Relaxed structures: Nb2SbO7F

In Nb2SbO7F, a fraction x of the Nb atoms was replaced by Ta. Every composition used one cell of 11 atoms with 2 of these sites, and the atoms and the lattice relaxed.

Nb2SbO7F (Cmmm), unstable to distortion according to a learned potential, relaxed in SCAN+rVV10 (VASP):
{"group": "Cmmm", "cell": {"a": 6.428, "b": 10.699, "c": 3.81}, "sites": [["F", "2b", 0, 0.5, 0], ["Nb", "4i", 0, 0.3042, 0], ["O", "2d", 0, 0, 0.5], ["O", "4j", 0, 0.321, 0.5], ["O", "8p", 0.1872, 0.1481, 0], ["Sb", "2a", 0, 0, 0]]}

Nb2SbO7F (Cmmm), unstable to distortion according to a learned potential, relaxed in LDA (SIESTA):
{"group": "Cmmm", "cell": {"a": 6.411, "b": 10.74, "c": 3.818}, "sites": [["F", "2b", 0, 0.5, 0], ["Nb", "4i", 0, 0.3054, 0], ["O", "2d", 0, 0, 0.5], ["O", "4j", 0, 0.3217, 0.5], ["O", "8p", 0.188, 0.1506, 0], ["Sb", "2a", 0, 0, 0]]}

TaNbSbO7F (Amm2), relaxed in PBEsol (VASP):
{"group": "Amm2", "cell": {"a": 3.828, "b": 6.44, "c": 10.729}, "sites": [["F", "2a", 0, 0, 0.5007], ["Nb", "2a", 0, 0, 0.3042], ["O", "2b", 0.5, 0, 0.0001], ["O", "2b", 0.5, 0, 0.3207], ["O", "2b", 0.5, 0, 0.6796], ["O", "4d", 0, 0.1872, 0.1489], ["O", "4d", 0, 0.1875, 0.8507], ["Sb", "2a", 0, 0, 0.9999], ["Ta", "2a", 0, 0, 0.6954]]}

TaNbSbO7F (Amm2), relaxed in SCAN+rVV10 (VASP):
{"group": "Amm2", "cell": {"a": 3.811, "b": 6.422, "c": 10.693}, "sites": [["F", "2a", 0, 0, 0.5007], ["Nb", "2a", 0, 0, 0.304], ["O", "2b", 0.5, 0, 0.0001], ["O", "2b", 0.5, 0, 0.3213], ["O", "2b", 0.5, 0, 0.6796], ["O", "4d", 0, 0.1871, 0.8515], ["O", "4d", 0, 0.1875, 0.1478], ["Sb", "2a", 0, 0, 0.9998], ["Ta", "2a", 0, 0, 0.6957]]}

TaNbSbO7F (Amm2), relaxed in LDA (SIESTA):
{"group": "Amm2", "cell": {"a": 3.814, "b": 6.4, "c": 10.726}, "sites": [["F", "2a", 0, 0, 0.5013], ["Nb", "2a", 0, 0, 0.3049], ["O", "2b", 0.5, 0, 0.0009], ["O", "2b", 0.5, 0, 0.3227], ["O", "2b", 0.5, 0, 0.6795], ["O", "4d", 0, 0.1878, 0.8486], ["O", "4d", 0, 0.1885, 0.15], ["Sb", "2a", 0, 0, 0.9994], ["Ta", "2a", 0, 0, 0.694]]}

Ta2SbO7F (Cmmm), relaxed in PBEsol (VASP):
{"group": "Cmmm", "cell": {"a": 6.442, "b": 10.728, "c": 3.833}, "sites": [["F", "2b", 0, 0.5, 0], ["O", "2d", 0, 0, 0.5], ["O", "4j", 0, 0.3204, 0.5], ["O", "8p", 0.1875, 0.149, 0], ["Sb", "2a", 0, 0, 0], ["Ta", "4i", 0, 0.3044, 0]]}

Ta2SbO7F (Cmmm), relaxed in r2SCAN (VASP):
{"group": "Cmmm", "cell": {"a": 6.445, "b": 10.717, "c": 3.827}, "sites": [["F", "2b", 0, 0.5, 0], ["O", "2d", 0, 0, 0.5], ["O", "4j", 0, 0.3199, 0.5], ["O", "8p", 0.1874, 0.148, 0], ["Sb", "2a", 0, 0, 0], ["Ta", "4i", 0, 0.3042, 0]]}

Ta2SbO7F (Cmmm), relaxed in SCAN+rVV10 (VASP):
{"group": "Cmmm", "cell": {"a": 6.417, "b": 10.687, "c": 3.811}, "sites": [["F", "2b", 0, 0.5, 0], ["O", "2d", 0, 0, 0.5], ["O", "4j", 0, 0.3208, 0.5], ["O", "8p", 0.1874, 0.1482, 0], ["Sb", "2a", 0, 0, 0], ["Ta", "4i", 0, 0.3041, 0]]}

Ta2SbO7F (Cmmm), relaxed in LDA (SIESTA):
{"group": "Cmmm", "cell": {"a": 6.39, "b": 10.709, "c": 3.81}, "sites": [["F", "2b", 0, 0.5, 0], ["O", "2d", 0, 0, 0.5], ["O", "4j", 0, 0.3217, 0.5], ["O", "8p", 0.1882, 0.1509, 0], ["Sb", "2a", 0, 0, 0], ["Ta", "4i", 0, 0.3054, 0]]}
